Relaxed structures from a DFT study of interstitial H in amorphous In-Ga oxide (In:Ga = 1:1)

They can include metastable forms and reference structures, such as a clean host or a free molecule. Learned potentials proposed many of the starting structures, and made any amorphous part.

A periodic cell (Ga36HIn36O108, charge +1), relaxed in r2SCAN:
181
Lattice="13.3057 0 0 0 13.3057 0 0 0 13.3057" pbc="T T T"
In 11.006 12.922 0.039
In 8.747 6.229 0.092
O 11.635 10.861 0.096
O 10.253 7.697 0.311
O 2.261 5.842 0.425
In 0.563 1.604 0.54
O 5.268 2.696 0.571
O 8.077 4.198 0.734
In 5.995 8.318 0.732
Ga 11.846 4.111 0.828
O 6.639 6.261 0.813
O 6.025 10.414 0.881
Ga 9.193 2.774 1.088
In 2.918 7.622 1.053
Ga 7.901 0.019 1.328
O 12.606 5.713 1.3
Ga 2.253 11.01 1.317
Ga 3.588 2.814 1.439
O 9.47 12.458 1.44
O 12.091 0.631 1.528
In 12.928 9.645 1.526
O 1.828 9.242 1.581
O 9.343 9.637 1.829
O 0.049 3.246 1.873
O 8.044 1.709 2.002
O 10.59 3.515 2.002
In 1.196 5.077 1.981
O 0.587 11.373 2.12
O 1.252 0.719 2.342
O 4.573 7.926 2.31
O 9.212 6.29 2.393
O 3.491 11.808 2.446
O 6.471 13.002 2.404
O 4.03 1.388 2.537
Ga 9.921 8.009 2.506
O 2.849 3.96 2.647
In 7.157 5.304 2.625
O 11.806 8.247 2.636
Ga 9.746 11.187 2.735
Ga 12.868 12.745 2.701
In 6.074 1.834 2.8
In 5.539 11.197 2.861
O 5.599 3.921 3.044
Ga 2.826 0.129 3.13
O 11.466 11.458 3.336
O 1.076 6.685 3.397
In 13.018 2.153 3.605
O 8.274 3.892 3.734
O 6.25 9.366 3.711
In 10.156 4.693 3.778
Ga 12.631 7.127 3.838
Ga 4.077 4.368 3.981
O 8.381 11.311 3.975
Ga 5.119 7.772 4.08
O 12 5.449 4.193
O 6.596 6.622 4.238
O 9.324 8.477 4.293
O 12.701 0.231 4.405
O 3.767 6.141 4.397
Ga 7.828 9.604 4.593
O 6.783 1.553 4.758
O 11.399 2.947 4.82
O 2.434 0.242 4.897
Ga 2.12 6.699 4.947
O 5.751 12.111 4.876
O 0.952 3.134 4.959
In 7.668 13.01 5.007
Ga 7.613 3.099 5.245
Ga 11.502 12.063 5.155
O 3.997 3.242 5.433
O 12.137 7.964 5.442
O 10.038 13.28 5.404
O 9.09 5.638 5.629
O 1.63 8.417 5.559
Ga 10.486 8.713 5.739
Ga 10.517 1.69 5.838
Ga 7.284 6.006 5.811
O 4.542 8.282 5.799
In 12.919 4.459 5.868
O 10.541 10.536 5.851
In 2.406 2.038 6.042
O 3.119 11.036 5.952
O 6.574 4.318 6.137
H 13.265 0.936 6.19
Ga 3.071 9.287 6.246
O 8.955 2.55 6.344
O 1.084 5.946 6.274
O 7.842 9.749 6.406
O 12.789 11.809 6.469
In 1.506 12.296 6.46
In 4.649 12.31 6.539
O 0.542 1.097 6.96
In 0.194 7.83 7.059
O 7.83 12.846 7.107
In 4.846 3.904 7.241
O 11.616 5.514 7.23
Ga 9.859 5.978 7.232
In 9.234 11.321 7.237
O 9.743 7.847 7.287
O 3.113 0.216 7.361
O 6.879 6.88 7.41
O 11.192 2.026 7.584
O 3.804 5.668 7.645
O 0.272 3.865 7.92
In 4.71 7.476 7.875
Ga 7.663 8.711 7.95
O 3.029 2.955 8.031
O 2.928 8.73 8.049
Ga 12.907 2.18 8.225
O 12.261 9.135 8.211
O 1.165 11.002 8.153
Ga 12.533 11.04 8.249
In 9.373 2.783 8.375
O 5.849 9.102 8.423
O 5.521 11.965 8.417
In 2.101 4.89 8.579
O 9.09 4.907 8.608
O 10.829 11.788 8.572
O 5.447 1.283 8.665
Ga 6.921 13.292 8.673
Ga 12.312 5.485 8.932
O 0.57 6.518 8.868
O 8.827 10.023 8.863
O 5.981 4.182 9.028
In 3.412 1.162 9.199
O 7.836 1.709 9.169
Ga 2.107 9.903 9.242
In 10.426 8.496 9.263
In 7.247 5.792 9.422
Ga 5.278 10.496 9.461
O 8.194 7.726 9.632
O 13.044 1.385 9.838
Ga 6.221 2.556 9.776
O 11.021 6.554 9.851
O 12.112 4.109 10.156
O 3.536 10.659 10.155
O 12.995 11.591 10.242
O 7.744 12.66 10.226
O 2.872 6.538 10.283
In 9.628 11.494 10.327
O 5.727 7.017 10.39
O 9.866 2.757 10.465
Ga 1.212 7.22 10.547
O 1.055 9.025 10.491
O 2.28 13.256 10.54
O 1.817 3.905 10.624
Ga 0.438 13.184 10.685
In 10.042 4.868 10.785
O 4.225 2.182 10.917
Ga 6.994 8.327 10.947
O 10.778 9.61 11.008
O 6.227 10.004 10.95
In 8.551 1.101 11.324
In 11.556 1.869 11.321
O 10.431 13.261 11.29
Ga 0.204 4.33 11.373
O 8.016 5.323 11.436
O 6.832 2.494 11.541
Ga 4.257 6.587 11.471
Ga 3.184 11.908 11.524
O 0.15 6.149 11.603
In 12.785 10.097 11.627
Ga 3.213 3.508 11.766
O 4.54 4.805 11.996
O 4.845 12.546 11.962
O 8.73 11.145 12.221
O 13.01 0.449 12.305
In 6.672 11.417 12.413
In 5.368 1.161 12.467
O 12.732 3.206 12.642
O 7.731 8.252 12.638
In 6.436 4.291 12.757
O 10.673 5.135 12.777
O 4.321 7.874 12.77
O 7.232 0.155 12.914
O 2.069 11.444 12.854
O 9.898 1.745 13.025
In 12.059 6.864 13
O 13.118 8.614 13.021
In 9.715 9.592 13.011
O 2.467 2.608 13.268

A periodic cell (Ga36HIn36O108, charge +1), relaxed in HSE06:
181
Lattice="13.3057 0 0 0 13.3057 0 0 0 13.3057" pbc="T T T"
In 11.007 12.903 0.043
In 8.731 6.23 0.086
O 11.629 10.852 0.081
O 10.237 7.693 0.292
O 2.251 5.874 0.446
O 5.254 2.671 0.546
In 0.554 1.603 0.552
O 8.057 4.204 0.716
In 5.99 8.307 0.724
Ga 11.837 4.102 0.824
O 6.649 6.27 0.833
O 6.024 10.399 0.894
Ga 9.174 2.782 1.069
In 2.926 7.637 1.061
Ga 7.891 0.028 1.308
O 12.609 5.695 1.281
Ga 2.247 11.025 1.332
Ga 3.593 2.802 1.444
O 9.455 12.46 1.428
O 12.097 0.602 1.504
In 12.937 9.632 1.505
O 1.825 9.251 1.554
O 9.362 9.646 1.825
O 0.038 3.238 1.886
O 8.017 1.718 1.971
O 10.566 3.527 1.98
In 1.193 5.072 1.969
O 0.566 11.361 2.117
O 1.251 0.719 2.346
O 4.576 7.939 2.311
O 9.212 6.3 2.392
O 6.457 13.002 2.372
Ga 9.92 8.017 2.503
O 3.48 11.811 2.475
O 4.03 1.395 2.564
O 2.85 3.965 2.636
In 7.146 5.303 2.625
O 11.809 8.244 2.619
Ga 9.737 11.199 2.733
Ga 12.853 12.737 2.704
In 6.073 1.822 2.81
In 5.538 11.212 2.865
O 5.594 3.91 3.04
Ga 2.821 0.138 3.149
O 1.057 6.68 3.382
O 11.444 11.482 3.35
In 13.065 2.148 3.627
O 8.276 3.915 3.733
O 6.238 9.395 3.738
In 10.155 4.701 3.755
Ga 12.619 7.126 3.835
Ga 4.07 4.371 3.972
O 8.381 11.326 3.983
Ga 5.122 7.784 4.075
O 11.976 5.461 4.203
O 6.582 6.62 4.237
O 9.321 8.499 4.287
O 12.705 0.237 4.394
O 3.749 6.141 4.397
Ga 7.826 9.621 4.6
O 6.833 1.552 4.741
O 11.426 2.947 4.803
O 2.417 0.266 4.913
Ga 2.101 6.709 4.926
O 5.755 12.145 4.884
O 0.959 3.133 4.992
In 7.681 13.01 5.034
Ga 7.631 3.109 5.243
Ga 11.501 12.08 5.167
O 3.985 3.267 5.442
O 12.125 7.976 5.429
O 10.053 13.303 5.412
O 9.082 5.644 5.637
O 1.623 8.424 5.557
Ga 10.476 8.72 5.736
Ga 10.536 1.711 5.829
Ga 7.283 6.005 5.806
O 4.519 8.293 5.783
In 12.916 4.463 5.866
O 10.546 10.542 5.865
O 3.114 11.052 5.961
In 2.421 2.048 6.066
O 6.567 4.317 6.121
H 13.286 0.943 6.22
O 1.034 5.978 6.232
Ga 3.052 9.302 6.238
O 8.98 2.578 6.337
O 7.857 9.732 6.414
O 12.799 11.828 6.474
In 1.514 12.314 6.48
In 4.653 12.297 6.546
O 0.561 1.103 6.986
In 0.179 7.828 7.036
O 7.857 12.82 7.112
In 4.836 3.955 7.227
O 11.606 5.472 7.237
Ga 9.859 5.969 7.235
O 9.763 7.837 7.285
In 9.246 11.298 7.258
O 3.143 0.225 7.368
O 6.86 6.875 7.401
O 11.214 2.052 7.573
O 3.784 5.684 7.679
In 4.702 7.489 7.825
O 0.311 3.866 7.919
O 3.067 2.958 8.049
Ga 7.654 8.703 7.96
O 2.943 8.755 8.041
Ga 12.92 2.198 8.238
O 12.272 9.128 8.202
O 1.166 11.007 8.153
Ga 12.54 11.035 8.242
In 9.406 2.793 8.368
O 5.844 9.079 8.44
O 5.555 11.926 8.392
In 2.113 4.873 8.641
O 9.082 4.902 8.61
O 10.834 11.759 8.59
Ga 6.945 13.266 8.675
O 5.473 1.222 8.752
Ga 12.312 5.5 8.931
O 0.576 6.514 8.859
O 8.836 10.004 8.867
O 5.996 4.171 9.002
O 7.872 1.709 9.129
In 3.433 1.165 9.212
Ga 2.106 9.906 9.242
In 10.431 8.493 9.252
In 7.24 5.791 9.427
Ga 5.272 10.483 9.463
O 8.174 7.719 9.625
Ga 6.288 2.552 9.732
O 13.027 1.381 9.841
O 11.003 6.551 9.83
O 12.114 4.122 10.142
O 3.534 10.666 10.152
O 7.801 12.672 10.206
O 2.856 6.522 10.314
In 9.634 11.481 10.337
O 13.017 11.588 10.256
O 5.734 6.992 10.422
O 9.887 2.749 10.459
Ga 1.201 7.218 10.544
O 1.055 9.021 10.485
O 2.284 13.247 10.523
O 1.807 3.911 10.654
Ga 0.446 13.189 10.688
In 10.042 4.862 10.781
Ga 6.983 8.319 10.948
O 6.225 10.002 10.949
O 4.18 2.158 10.954
O 10.776 9.602 10.996
In 8.566 1.092 11.318
In 11.555 1.851 11.333
O 10.437 13.243 11.317
Ga 0.184 4.337 11.377
O 8.016 5.308 11.428
O 6.835 2.481 11.511
Ga 4.254 6.573 11.483
Ga 3.193 11.915 11.524
O 0.126 6.156 11.595
In 12.767 10.085 11.608
Ga 3.202 3.491 11.793
O 4.535 4.792 12.014
O 4.859 12.536 11.959
O 8.708 11.102 12.204
O 13.027 0.469 12.302
In 5.38 1.152 12.434
In 6.661 11.391 12.436
O 12.714 3.209 12.641
O 7.712 8.24 12.637
In 6.431 4.267 12.741
O 10.662 5.144 12.764
O 4.32 7.861 12.781
O 7.234 0.137 12.889
O 2.107 11.477 12.878
O 9.877 1.75 13.013
In 12.046 6.859 13.008
O 13.086 8.614 13.005
In 9.721 9.589 13.013
O 2.442 2.621 13.299

A periodic cell (Ga36HIn36O108, charge +1), relaxed in r2SCAN:
181
Lattice="13.3057 0 0 0 13.3057 0 0 0 13.3057" pbc="T T T"
In 8.744 6.246 0.075
O 11.653 10.879 0.094
In 11.01 12.941 0.054
O 10.248 7.713 0.348
O 5.265 2.766 0.527
O 2.234 5.798 0.494
In 0.559 1.604 0.553
O 8.063 4.215 0.722
In 5.989 8.336 0.675
O 6.646 6.288 0.802
O 6.004 10.435 0.837
Ga 11.865 4.083 0.862
In 2.93 7.587 1.026
Ga 9.178 2.792 1.068
O 12.6 5.698 1.323
Ga 2.253 10.983 1.284
Ga 7.9 13.304 1.337
Ga 3.596 2.85 1.414
O 1.835 9.208 1.546
In 12.943 9.584 1.518
O 9.481 12.456 1.453
O 12.113 0.601 1.583
O 0.042 3.218 1.93
O 9.365 9.646 1.862
O 8.03 1.711 1.962
O 10.567 3.525 1.996
In 1.165 5.07 2.071
O 0.597 11.315 2.103
O 1.303 0.725 2.334
O 4.576 7.994 2.262
O 4.1 1.367 2.414
O 9.221 6.289 2.403
O 3.492 11.804 2.399
Ga 9.951 8.005 2.515
O 6.568 12.968 2.541
In 7.172 5.314 2.607
O 2.849 3.939 2.672
O 11.834 8.237 2.713
Ga 12.863 12.65 2.693
In 6.102 1.863 2.785
In 5.519 11.164 2.813
Ga 9.757 11.201 2.766
O 5.61 3.934 3.018
Ga 2.896 0.151 3.086
O 11.47 11.441 3.378
O 1.065 6.711 3.492
In 13.167 2.019 3.664
O 8.278 3.878 3.717
In 10.156 4.711 3.748
O 6.301 9.358 3.66
Ga 4.109 4.394 3.958
Ga 12.633 7.163 3.984
Ga 5.134 7.812 4.028
O 8.418 11.311 4.028
O 6.604 6.641 4.218
O 11.981 5.477 4.27
O 3.832 6.191 4.315
O 9.363 8.463 4.311
O 12.954 0.019 4.435
Ga 7.86 9.588 4.572
O 6.75 1.561 4.763
O 11.481 2.855 4.783
O 2.633 0.354 4.871
O 0.994 3.192 4.944
O 5.617 12.01 4.857
Ga 2.218 6.734 4.954
In 7.492 12.95 4.955
Ga 7.656 3.072 5.241
Ga 11.543 12.051 5.213
O 3.939 3.354 5.457
O 10.142 13.267 5.461
O 9.112 5.625 5.603
O 12.163 8.005 5.595
H 1.799 4.62 5.701
O 4.441 8.387 5.699
Ga 7.311 5.99 5.768
O 1.622 8.234 5.824
Ga 10.456 8.711 5.81
Ga 10.59 1.666 5.886
In 12.779 4.32 5.889
O 10.583 10.528 5.903
O 2.825 11.107 5.904
In 2.411 2.088 6.131
O 6.601 4.305 6.105
O 1.485 5.455 6.109
In 1.294 12.604 6.23
O 9.012 2.553 6.325
Ga 2.978 9.38 6.31
O 7.875 9.76 6.376
In 4.455 12.299 6.469
O 12.735 11.876 6.65
O 0.693 1.222 7.018
O 7.792 12.854 7.051
In 4.882 3.956 7.237
O 11.574 5.442 7.21
Ga 9.837 5.957 7.234
In 9.236 11.374 7.223
O 9.66 7.817 7.307
In 0.114 8.345 7.295
O 3.059 0.196 7.4
O 6.903 6.869 7.362
O 11.246 2.14 7.594
O 3.866 5.727 7.654
In 4.796 7.529 7.721
Ga 7.721 8.712 7.907
O 0.939 10.279 7.947
O 0.277 3.943 7.981
O 3.103 3.019 8.076
O 3.212 8.894 8.113
Ga 13 2.155 8.197
O 11.892 9.258 8.343
Ga 12.402 11.087 8.347
O 5.469 11.914 8.306
In 9.384 2.773 8.375
O 5.947 9.078 8.432
In 2.16 4.933 8.609
O 9.063 4.898 8.604
O 10.732 11.939 8.636
Ga 6.86 13.241 8.629
O 5.434 1.245 8.688
O 0.547 6.634 8.743
Ga 12.353 5.456 8.875
O 8.798 10.05 8.854
O 6.013 4.16 9.021
O 7.849 1.66 9.135
In 3.389 1.181 9.198
Ga 2.104 9.848 9.276
In 7.239 5.791 9.42
In 10.277 8.445 9.386
Ga 5.209 10.466 9.376
O 8.185 7.723 9.649
Ga 6.251 2.524 9.743
O 11.031 6.529 9.816
O 12.99 1.409 9.862
O 3.47 10.754 10.111
O 13.132 11.574 10.149
O 12.089 4.122 10.166
O 2.818 6.499 10.248
O 7.633 12.647 10.239
In 9.538 11.5 10.338
O 5.728 7.005 10.381
O 9.824 2.763 10.477
Ga 1.161 7.195 10.517
O 2.245 0.006 10.565
O 1.798 3.893 10.625
O 1.06 8.997 10.554
Ga 0.411 13.231 10.687
In 10.051 4.872 10.771
O 4.206 2.184 10.918
Ga 6.943 8.36 10.913
O 6.118 10.008 10.923
O 10.737 9.642 11.065
In 8.522 1.091 11.319
In 11.514 1.882 11.323
O 10.391 13.253 11.309
Ga 0.184 4.305 11.37
O 8.015 5.329 11.43
Ga 4.239 6.581 11.411
O 6.833 2.49 11.519
Ga 3.142 11.95 11.522
O 0.133 6.13 11.587
In 12.762 10.111 11.617
Ga 3.198 3.505 11.761
O 4.518 4.816 11.967
O 4.792 12.578 11.993
O 8.672 11.143 12.234
O 12.976 0.433 12.324
In 6.617 11.445 12.347
In 5.348 1.192 12.463
O 7.719 8.276 12.597
O 12.723 3.194 12.662
In 6.431 4.315 12.719
O 4.298 7.854 12.726
O 10.662 5.145 12.777
O 2.024 11.425 12.828
O 7.195 0.159 12.943
O 9.904 1.745 13.033
In 12.043 6.834 13.009
O 13.072 8.596 13.002
In 9.7 9.62 13.041
O 2.454 2.612 13.268

A periodic cell (Ga36HIn36O108, charge +1), relaxed in HSE06:
181
Lattice="13.3057 0 0 0 13.3057 0 0 0 13.3057" pbc="T T T"
In 8.724 6.249 0.066
O 11.648 10.876 0.073
In 11.013 12.925 0.055
O 10.225 7.714 0.348
O 5.25 2.74 0.491
O 2.221 5.84 0.513
In 0.549 1.603 0.561
O 8.042 4.222 0.703
In 5.985 8.328 0.669
O 6.657 6.303 0.823
O 6.003 10.421 0.847
Ga 11.865 4.068 0.875
In 2.942 7.61 1.03
Ga 9.161 2.803 1.053
Ga 7.891 0.011 1.321
O 12.599 5.68 1.313
Ga 2.245 11.002 1.289
Ga 3.604 2.843 1.413
O 9.47 12.467 1.444
O 1.832 9.222 1.515
In 12.951 9.577 1.502
O 12.121 0.573 1.557
O 8.001 1.725 1.934
O 0.038 3.211 1.944
O 9.384 9.666 1.859
O 10.541 3.542 1.985
In 1.168 5.071 2.057
O 0.579 11.308 2.098
O 1.304 0.73 2.331
O 4.578 8.008 2.263
O 4.103 1.379 2.438
O 9.215 6.306 2.409
O 3.485 11.807 2.416
Ga 9.951 8.02 2.507
O 6.561 12.966 2.521
In 7.156 5.318 2.606
O 2.855 3.951 2.657
O 11.839 8.239 2.702
Ga 12.85 12.646 2.7
In 6.102 1.856 2.799
In 5.517 11.175 2.812
Ga 9.749 11.223 2.768
O 5.603 3.927 3.006
Ga 2.895 0.16 3.089
O 11.454 11.466 3.394
O 1.046 6.697 3.491
In 13.223 2.015 3.687
O 8.276 3.906 3.718
In 10.14 4.749 3.722
O 6.288 9.385 3.686
Ga 4.105 4.4 3.95
Ga 12.621 7.163 3.984
Ga 5.129 7.825 4.027
O 8.415 11.328 4.035
O 6.586 6.64 4.218
O 11.954 5.484 4.282
O 3.819 6.195 4.313
O 9.364 8.487 4.304
O 12.964 0.021 4.433
Ga 7.861 9.603 4.575
O 6.8 1.561 4.749
O 11.53 2.84 4.781
O 2.593 0.381 4.861
Ga 2.201 6.732 4.947
O 5.597 12.046 4.857
O 1.008 3.186 4.982
In 7.476 12.942 4.972
Ga 7.68 3.082 5.243
Ga 11.551 12.054 5.231
O 3.943 3.377 5.462
O 10.172 13.276 5.487
O 9.105 5.634 5.606
O 12.154 8.005 5.594
H 1.772 4.617 5.69
O 4.41 8.402 5.687
Ga 7.308 5.99 5.763
O 1.607 8.229 5.824
Ga 10.449 8.714 5.81
Ga 10.617 1.675 5.878
In 12.774 4.319 5.883
O 10.59 10.529 5.919
O 2.814 11.126 5.955
O 6.602 4.303 6.095
O 1.47 5.455 6.091
In 2.443 2.096 6.152
In 1.296 12.638 6.216
O 9.049 2.579 6.314
Ga 2.942 9.386 6.317
O 7.886 9.75 6.379
In 4.468 12.275 6.494
O 12.763 11.869 6.654
O 7.796 12.821 7.048
O 0.743 1.222 7.061
In 4.878 4.007 7.226
O 11.569 5.414 7.211
Ga 9.838 5.952 7.235
In 9.247 11.36 7.237
O 9.662 7.809 7.303
In 0.098 8.331 7.295
O 3.126 0.249 7.375
O 6.886 6.87 7.352
O 11.273 2.148 7.585
O 3.856 5.747 7.68
In 4.791 7.545 7.676
Ga 7.716 8.71 7.911
O 0.294 3.949 7.99
O 0.931 10.23 7.964
O 3.138 3.038 8.092
O 3.219 8.898 8.108
Ga 13.018 2.162 8.207
O 11.887 9.244 8.347
Ga 12.408 11.071 8.347
O 5.486 11.889 8.306
In 9.43 2.783 8.364
O 5.942 9.06 8.442
In 2.164 4.926 8.638
O 9.056 4.891 8.598
O 10.735 11.912 8.646
Ga 6.882 13.218 8.631
O 5.465 1.2 8.775
O 0.537 6.635 8.753
Ga 12.35 5.456 8.873
O 8.802 10.04 8.854
O 6.032 4.158 8.995
O 7.897 1.663 9.084
In 3.412 1.191 9.202
Ga 2.105 9.821 9.287
In 7.239 5.794 9.42
In 10.271 8.436 9.378
Ga 5.206 10.45 9.382
O 8.174 7.719 9.641
Ga 6.338 2.527 9.688
O 11.006 6.516 9.792
O 12.978 1.401 9.864
O 3.471 10.735 10.114
O 12.087 4.132 10.165
O 13.129 11.566 10.156
O 7.689 12.664 10.22
O 2.804 6.49 10.273
In 9.544 11.489 10.343
O 5.737 6.987 10.404
O 9.844 2.755 10.472
Ga 1.148 7.185 10.532
O 2.248 13.282 10.518
O 1.061 8.986 10.572
O 1.786 3.913 10.65
Ga 0.418 13.227 10.681
In 10.05 4.866 10.772
Ga 6.938 8.352 10.913
O 6.128 10.007 10.921
O 4.143 2.154 10.958
O 10.725 9.625 11.058
In 8.539 1.083 11.316
In 11.516 1.865 11.331
O 10.396 13.24 11.332
Ga 0.164 4.312 11.38
O 8.011 5.314 11.421
Ga 4.239 6.569 11.417
O 6.835 2.473 11.482
Ga 3.154 11.952 11.51
O 0.104 6.135 11.596
In 12.735 10.092 11.597
Ga 3.182 3.496 11.782
O 4.516 4.805 11.977
O 4.81 12.565 11.978
O 8.655 11.109 12.217
O 12.992 0.45 12.315
In 5.357 1.181 12.418
In 6.612 11.422 12.369
O 7.703 8.263 12.595
O 12.701 3.196 12.667
In 6.427 4.285 12.697
O 4.302 7.842 12.733
O 10.642 5.165 12.767
O 2.061 11.468 12.844
O 7.195 0.144 12.922
O 9.884 1.752 13.024
In 12.022 6.828 13.028
O 13.028 8.596 12.996
In 9.706 9.621 13.043
O 2.425 2.635 13.297

A periodic cell (Ga36HIn36O108, charge +1), relaxed in r2SCAN:
181
Lattice="13.3057 0 0 0 13.3057 0 0 0 13.3057" pbc="T T T"
In 11.017 12.973 0.046
In 8.743 6.242 0.11
O 11.662 10.902 0.121
O 10.258 7.711 0.346
O 2.268 5.847 0.408
In 0.609 1.631 0.495
O 5.289 2.669 0.606
In 6.008 8.323 0.728
Ga 11.85 4.136 0.805
O 8.101 4.199 0.766
O 6.633 6.251 0.82
O 6.05 10.42 0.87
In 2.942 7.618 1.038
Ga 9.221 2.779 1.128
Ga 7.911 0.027 1.334
O 12.613 5.73 1.298
Ga 2.25 11.023 1.306
O 9.49 12.48 1.445
Ga 3.6 2.807 1.458
O 1.852 9.236 1.535
In 12.959 9.591 1.526
O 12.073 0.727 1.592
O 0.091 3.259 1.822
O 9.396 9.671 1.857
O 8.068 1.709 2.029
O 10.656 3.494 2.048
In 1.208 5.093 1.972
O 1.349 0.5 2.072
O 0.593 11.286 2.179
O 4.585 7.939 2.303
O 9.204 6.299 2.41
O 6.506 12.999 2.44
Ga 9.932 8.019 2.51
O 3.51 11.778 2.454
O 4.027 1.401 2.603
O 2.851 3.974 2.638
In 7.134 5.303 2.638
Ga 12.949 12.757 2.581
O 11.815 8.246 2.666
In 6.085 1.843 2.801
In 5.551 11.18 2.839
Ga 9.788 11.228 2.753
Ga 2.823 0.106 3.1
O 5.58 3.922 3.058
O 1.075 6.688 3.395
O 11.495 11.571 3.371
In 12.659 2.324 3.485
O 6.289 9.355 3.684
O 8.248 3.891 3.755
In 10.105 4.742 3.816
Ga 12.629 7.103 3.852
Ga 4.058 4.38 3.986
O 8.434 11.316 4.011
Ga 5.121 7.791 4.072
O 11.993 5.419 4.175
O 6.583 6.624 4.249
O 12.893 0.333 4.276
O 9.326 8.461 4.303
O 3.769 6.163 4.398
H 0.573 0.366 4.553
Ga 7.845 9.606 4.598
O 2.102 0.296 4.787
O 6.775 1.548 4.765
O 11.216 2.964 4.837
O 0.771 3.115 4.874
Ga 2.118 6.715 4.946
O 5.759 12.051 4.857
In 7.641 13.001 4.985
Ga 11.499 11.985 5.207
Ga 7.619 3.082 5.276
O 3.885 3.275 5.44
O 10.127 13.27 5.424
O 12.126 7.923 5.461
O 1.601 8.432 5.538
O 9.07 5.629 5.659
Ga 7.261 5.993 5.82
O 4.508 8.356 5.762
Ga 10.479 8.674 5.755
Ga 10.508 1.67 5.938
In 12.906 4.473 5.894
O 10.54 10.493 5.882
In 2.266 2.095 6.02
O 3.066 11.108 5.982
O 6.541 4.305 6.122
Ga 3.014 9.351 6.21
O 1.079 5.957 6.266
O 8.91 2.492 6.414
O 7.826 9.741 6.415
O 12.81 11.835 6.465
In 4.723 12.218 6.562
In 1.513 12.448 6.628
In 0.201 7.838 7.072
O 7.816 12.841 7.093
O 3.299 0.276 7.231
O 0.818 1.12 7.214
In 4.816 3.912 7.232
O 11.593 5.512 7.226
In 9.209 11.307 7.245
Ga 9.839 5.976 7.267
O 9.725 7.842 7.305
O 6.86 6.877 7.408
O 11.222 2.068 7.627
O 3.799 5.7 7.628
In 4.686 7.512 7.8
O 0.251 3.908 7.966
Ga 7.664 8.696 7.965
O 2.89 8.759 8.014
O 3.057 3.014 8.072
Ga 12.995 2.128 8.2
O 12.263 9.157 8.207
O 1.153 11.057 8.212
Ga 12.522 11.063 8.254
In 9.382 2.787 8.425
O 5.842 9.082 8.437
O 5.57 11.916 8.439
In 2.116 4.913 8.608
O 9.069 4.909 8.629
O 10.809 11.798 8.563
O 5.455 1.241 8.721
Ga 6.929 13.285 8.691
Ga 12.333 5.442 8.911
O 0.566 6.534 8.871
O 8.828 10.014 8.877
O 5.979 4.168 9.018
In 3.382 1.176 9.129
O 7.842 1.695 9.202
Ga 2.105 9.915 9.244
In 10.44 8.503 9.275
In 7.219 5.785 9.435
Ga 5.284 10.468 9.493
O 8.195 7.712 9.64
Ga 6.205 2.548 9.786
O 11.032 6.556 9.825
O 13.011 1.429 9.888
O 12.083 4.132 10.195
O 3.538 10.661 10.159
O 7.739 12.643 10.248
O 2.87 6.55 10.29
In 9.638 11.503 10.339
O 12.945 11.63 10.256
O 5.747 7.005 10.432
O 9.83 2.792 10.512
Ga 1.206 7.237 10.549
O 1.052 9.043 10.495
O 2.264 13.264 10.504
O 1.818 3.923 10.638
Ga 0.414 13.217 10.684
In 10.038 4.905 10.789
O 4.213 2.175 10.904
Ga 7.013 8.308 10.972
O 10.79 9.62 11.025
O 6.236 9.98 10.976
In 8.539 1.109 11.339
In 11.537 1.906 11.321
O 10.413 13.287 11.295
Ga 0.204 4.346 11.372
O 8.017 5.335 11.459
Ga 4.261 6.58 11.477
Ga 3.168 11.928 11.512
O 6.821 2.502 11.555
O 0.153 6.164 11.61
In 12.799 10.137 11.642
Ga 3.225 3.51 11.756
O 4.554 4.8 12.007
O 4.833 12.542 11.979
O 8.741 11.149 12.235
O 12.986 0.444 12.335
In 6.683 11.431 12.399
In 5.35 1.166 12.457
O 12.735 3.219 12.637
O 7.755 8.245 12.663
In 6.452 4.288 12.776
O 10.667 5.147 12.797
O 4.339 7.878 12.766
O 2.048 11.445 12.838
O 7.225 0.166 12.928
In 12.051 6.872 12.992
O 13.104 8.62 13.003
In 9.748 9.618 13.037
O 9.914 1.755 13.056
O 2.504 2.616 13.267
